Relaxed structures: ScY on amorphous SiO2

The learned potential PET-MAD made the oxide and the electrode by melting and quenching. DFT then relaxed the atoms toward forces of 0.1 eV/Å.

A periodic stack of oxide and electrode (O68Sc21Si34Y21), relaxed in r2SCAN:
144
Lattice="10.5 0 0 0 10.5 0 0 0 26.8328" pbc="T T T"
O 5.098 5.014 0.024
Si 2.994 8.061 0.24
Si 4.771 3.474 0.38
O 8.833 3.557 0.458
O 6.204 2.763 0.631
Si 10.271 4.306 0.611
Si 5.549 6.403 0.718
O 1.039 3.336 0.877
O 4.205 7.261 0.943
O 7.303 9.441 1.113
O 2.535 9.146 1.326
Si 7.659 2.861 1.352
O 8.163 1.375 1.648
O 3.686 3.355 1.589
O 2.121 1.163 1.698
O 10.127 5.322 1.85
Si 2.184 2.762 1.86
O 6.371 6.062 2.07
Si 8.035 10.377 2.224
O 9.495 9.767 2.439
Si 2.416 10.271 2.464
O 7.429 3.706 2.721
O 10.495 7.492 3.184
Si 7.037 5.183 3.259
Si 9.988 5.985 3.311
O 3.736 0.05 3.383
O 1.824 3.167 3.378
O 1.308 9.794 3.519
Si 10.364 9.052 3.612
O 7.282 10.48 3.647
O 8.421 5.865 3.784
O 4.359 7.162 3.947
O 0.488 5.222 4.349
O 5.886 5.027 4.423
Si 1.712 4.203 4.597
O 3.179 4.888 4.821
Si 4.507 5.779 4.835
Si 3.859 0.211 4.999
O 9.781 9.192 5.066
Si 6.732 10.263 5.148
O 6.217 8.702 5.199
O 5.375 0.683 5.317
Si 4.746 8.072 5.261
O 2.779 1.21 5.629
O 3.669 9.208 5.64
O 1.346 3.385 5.944
O 4.688 6.714 6.244
O 7.665 0.072 6.421
Si 1.778 1.964 6.647
O 0.505 1.126 7.143
Y 9.741 9.818 7.054
O 2.47 2.427 8.045
Y 9.736 4.856 8.283
Y 6.821 0.516 8.512
Sc 2.526 4.557 8.625
Y 4.319 7.444 8.826
Y 6.375 4.215 8.916
Sc 0.592 1.861 9.29
Sc 8.122 7.499 9.325
Sc 3.935 1.906 9.399
Sc 0.845 7.551 9.548
Si 8.515 2.568 9.902
Sc 8.811 10.244 10.956
Sc 4.669 10.056 11.052
Y 4.466 5.105 11.217
Sc 1.053 4.868 11.274
Sc 8.317 5.042 11.328
Sc 1.41 10.115 11.457
Sc 6.438 2.322 11.821
Y 6.435 7.736 11.924
Sc 2.781 7.522 12.154
Sc 10.013 7.562 12.288
Y 3.08 2.256 12.355
Y 9.968 2.263 12.526
Sc 6.863 10.435 13.729
Sc 6.432 4.808 13.912
Sc 2.909 4.834 14.044
Sc 9.902 5.003 14.23
Y 3.256 10.155 14.282
Sc 10.126 10.078 14.361
Sc 8.014 7.485 14.622
Y 4.829 7.445 15.016
Y 1.415 7.307 15.209
Sc 8.109 2.6 15.4
Y 1.354 2.375 15.531
Y 4.892 2.379 15.503
Y 6.445 9.985 16.851
Y 6.98 5.56 17.105
Y 9.527 8.205 17.081
Y 3.297 5.107 17.174
Sc 10.083 4.748 17.297
Y 2.307 9.75 17.616
Y 9.559 1.167 17.717
O 8.999 6.314 18.456
Y 6.348 2.609 18.754
Si 0.404 8.743 19.528
O 10.296 4.644 19.838
O 0.435 1.956 19.9
Si 9.58 6.159 19.963
O 1.717 10.053 20.019
O 0.219 7.236 20.347
O 9.678 9.474 20.436
Si 10.294 3.263 20.678
Si 1.339 0.894 20.845
O 8.784 2.833 20.997
O 8.394 6.111 21.081
O 6.313 2.453 21.334
O 2.524 1.869 21.43
Si 7.813 1.919 21.891
O 6.091 7.26 21.928
Si 9.559 10.036 21.924
O 8.17 0.384 21.962
O 0.37 0.499 22.111
O 0.58 3.469 22.081
O 3.276 7.18 22.115
O 2.949 4.509 22.242
Si 7.337 6.271 22.287
Si 2.126 3.117 22.431
O 6.602 4.858 22.581
Si 6.226 3.333 22.796
Si 4.753 7.452 22.824
Si 3.03 5.876 23.121
O 9.467 8.976 23.106
O 7.547 2.547 23.378
O 4.887 8.881 23.535
O 4.9 3.002 23.59
O 8.077 6.818 23.625
O 2.372 2.603 23.945
O 4.482 6.179 23.867
O 1.83 5.885 24.193
Si 9.007 7.983 24.282
O 4.034 0.621 24.476
Si 3.835 2.206 24.522
O 10.35 7.396 24.92
Si 4.544 9.66 24.909
O 8.245 8.802 25.45
Si 0.928 6.351 25.468
O 3.418 8.838 25.714
O 5.856 9.783 25.833
O 4.008 2.743 26.007
O 0.121 5.093 26.077
Si 7.002 8.836 26.481
O 1.828 7.025 26.635
O 6.509 7.292 26.602

A periodic stack of oxide and electrode (O68Sc21Si34Y21), relaxed in r2SCAN:
144
Lattice="10.5 0 0 0 10.5 0 0 0 27.1722" pbc="T T T"
Si 3.256 1.222 0.191
O 5.331 9.003 0.21
O 4.672 1.963 0.576
Si 9.039 7.876 1.179
O 7.556 8.458 1.498
O 2.773 0.6 1.596
Si 6.112 9.181 1.614
O 10.087 8.933 1.788
O 9.479 6.446 1.86
O 6.086 0.286 2.03
Si 5.262 1.668 2.053
O 0.602 0.67 2.587
O 5.971 2.994 2.736
O 1.584 6.083 2.662
O 5.329 8.432 2.78
Si 10.499 5.905 3.027
Si 10.152 9.976 2.995
Si 2.154 1.051 3.093
O 3.775 4.621 3.121
O 3.971 1.924 3.187
O 10.243 4.343 3.391
O 8.647 10.45 3.438
Si 4.648 3.395 3.658
Si 2.763 5.751 3.746
O 1.554 2.429 3.873
O 3.65 7.042 4.109
Si 5.139 7.673 4.173
O 2.698 10.45 4.201
Si 0.137 3.101 4.37
O 6.257 6.473 4.36
O 10.236 6.78 4.361
O 0.276 9.363 4.355
O 9.228 2.255 4.464
Si 8.464 0.856 4.771
O 2.049 5.195 5.067
O 6.888 0.881 5.165
O 4.867 3.531 5.24
O 5.361 8.674 5.413
Si 6.923 6.216 5.821
Si 2.976 10.364 5.808
Si 9.937 6.973 5.92
Si 0.134 9.796 5.901
O 9.301 0.229 6.043
O 4.239 0.9 6.014
O 0.377 3.488 5.962
O 8.345 6.897 6.047
O 7.054 4.601 6.103
O 1.436 0.131 6.429
Si 5.816 0.794 6.407
Si 5.77 3.715 6.574
Si 1.504 4.704 6.571
O 10.432 8.36 6.616
O 3.376 9.061 6.694
O 0.16 5.843 6.84
O 5.943 6.844 6.947
Si 4.954 8.505 7.115
O 6.167 2.227 7.167
O 5.982 10.03 7.425
O 5.079 4.37 7.868
Y 9.771 2.895 8.065
Sc 3.131 4.539 8.715
Sc 5.927 6.303 8.949
Sc 0.511 6.165 8.958
Sc 6.254 9.753 9.624
Y 5.963 2.831 9.658
Y 1.099 10.459 9.826
Y 3.327 7.783 10.022
Y 0.996 3.465 10.841
Y 9.256 8.192 10.873
Sc 8.812 1.435 10.987
Y 8.427 4.766 11.227
Sc 3.434 1.483 11.301
Sc 4.232 4.867 11.54
Sc 6.38 7.114 12.032
Sc 1.215 6.159 12.203
Sc 4.691 9.542 12.46
Sc 6.016 2.149 13.007
Sc 1.522 9.038 13.031
Sc 7.92 10.02 13.159
Sc 0.702 1.395 13.302
Sc 3.137 3.463 13.775
Sc 3.819 6.714 14.048
Sc 8.967 3.175 14.207
Y 8.891 6.957 14.453
Sc 6.111 4.775 14.673
Sc 3.585 0.661 14.903
Y 1.108 5.181 15.465
Y 6.02 8.813 15.481
Y 9.611 10.035 15.957
Y 6.713 1.766 16.226
Y 2.408 8.453 16.256
Sc 0.804 2.037 16.498
Y 3.711 3.273 16.977
Y 8.559 4.748 17.34
Si 10.345 7.293 17.262
Y 4.92 6.39 17.494
Sc 4.649 10.349 18.224
Y 7.947 8.37 18.492
Y 1.598 5.785 18.952
Y 1.06 9.586 18.999
Y 9.005 1.269 19.052
Y 5.729 2.733 19.535
O 8.043 10.044 20.064
O 5.577 0.53 20.186
O 0.205 0.668 20.429
O 6.187 8.407 20.54
O 1.157 8.516 20.855
Si 6.65 10.012 20.866
O 4.982 6.016 21.348
O 2.39 6.281 21.307
Si 5.235 7.622 21.61
O 3.815 8.409 21.597
Si 2.26 7.904 21.773
Si 0.416 1.034 21.964
O 0.91 2.593 21.97
O 3.2 3.946 22.108
Si 3.617 5.503 22.096
O 6.81 10.078 22.499
Si 1.817 3.528 22.898
O 1.401 0.19 23.023
O 9.625 0.763 22.998
O 5.921 7.729 23.067
O 0.958 4.861 23.308
O 1.998 7.902 23.385
O 3.736 6.031 23.632
Si 6.644 9.017 23.733
Si 0.167 0.154 24.142
O 2.234 2.804 24.279
O 7.99 8.431 24.414
Si 2.855 7.097 24.51
O 9.86 6.483 24.69
Si 0.576 5.399 24.81
O 10.373 9.216 24.818
O 5.703 9.686 24.871
Si 9.358 7.979 25.154
O 0.346 1.276 25.316
O 1.835 6.232 25.427
O 3.737 8.049 25.46
Si 1.249 2.609 25.561
O 0.388 4.013 25.69
Si 4.579 9.332 25.988
O 3.562 0.079 26.247
O 9.171 7.835 26.749
O 2.191 2.319 26.837
